Relaxed structures from a DFT study of atomic Si adsorbed on Mo(111)

They can include metastable forms and reference structures, such as a clean host or a free molecule. Learned potentials proposed many of the starting structures, and made any amorphous part.

A slab (Mo84Si), relaxed in rev-vdW-DF2 with the first 42 atoms held:
85
Lattice="11.7814 0 0 -5.8907 10.203 0 0 0 22.5" pbc="T T F"
Mo 9.257 0.486 6
Mo 1.683 1.943 6
Mo 5.891 3.401 6
Mo -1.683 4.859 6
Mo 2.525 6.316 6
Mo 6.732 7.774 6
Mo -0.841 9.231 6
Mo 6.732 0.972 6.909
Mo -0.841 2.429 6.909
Mo 3.366 3.887 6.909
Mo 7.574 5.344 6.909
Mo 0 6.802 6.909
Mo 4.208 8.26 6.909
Mo -3.366 9.717 6.909
Mo 0 0 7.818
Mo 4.208 1.458 7.818
Mo 8.415 2.915 7.818
Mo 0.842 4.373 7.818
Mo 5.049 5.83 7.818
Mo -2.525 7.288 7.818
Mo 1.683 8.745 7.818
Mo 9.257 0.486 8.727
Mo 1.683 1.943 8.727
Mo 5.891 3.401 8.727
Mo -1.683 4.859 8.727
Mo 2.525 6.316 8.727
Mo 6.732 7.774 8.727
Mo -0.841 9.231 8.727
Mo 6.732 0.972 9.636
Mo -0.841 2.429 9.636
Mo 3.366 3.887 9.636
Mo 7.574 5.344 9.636
Mo 0 6.802 9.636
Mo 4.208 8.26 9.636
Mo -3.366 9.717 9.636
Mo 0 0 10.545
Mo 4.208 1.458 10.545
Mo 8.415 2.915 10.545
Mo 0.842 4.373 10.545
Mo 5.049 5.83 10.545
Mo -2.525 7.288 10.545
Mo 1.683 8.745 10.545
Mo 2.523 6.317 11.429
Mo 9.258 0.488 11.47
Mo 1.681 1.94 11.472
Mo 5.892 3.4 11.47
Mo -1.685 4.858 11.47
Mo 6.738 7.774 11.47
Mo -0.844 9.238 11.471
Mo 6.726 0.97 12.404
Mo -0.842 2.423 12.403
Mo 3.369 3.874 12.391
Mo 7.576 5.343 12.404
Mo -0.012 6.801 12.39
Mo 4.213 8.261 12.39
Mo -3.367 9.713 12.406
Mo 4.195 1.473 13.308
Mo 8.411 2.913 13.291
Mo 0.831 4.365 13.286
Mo 5.053 5.826 13.286
Mo -2.512 7.286 13.307
Mo 1.677 8.755 13.288
Mo 5.877 10.187 13.304
Mo 2.521 6.313 14.058
Mo 9.248 0.48 14.295
Mo 1.671 1.942 14.294
Mo 5.885 3.406 14.299
Mo -1.687 4.858 14.296
Mo 6.732 7.764 14.293
Mo -0.843 9.235 14.294
Mo 6.717 0.988 15.032
Mo -0.856 2.41 15.028
Mo 7.584 5.341 15.032
Mo -3.372 9.715 15.03
Mo 3.349 3.906 15.069
Mo 0.017 6.799 15.067
Mo 4.191 8.236 15.065
Mo 8.408 2.913 15.744
Mo 11.777 0 15.761
Mo 4.193 1.448 15.764
Mo 0.831 4.374 15.78
Mo 5.038 5.832 15.782
Mo -2.539 7.29 15.765
Mo 1.674 8.741 15.776
Si 2.514 6.311 16.556
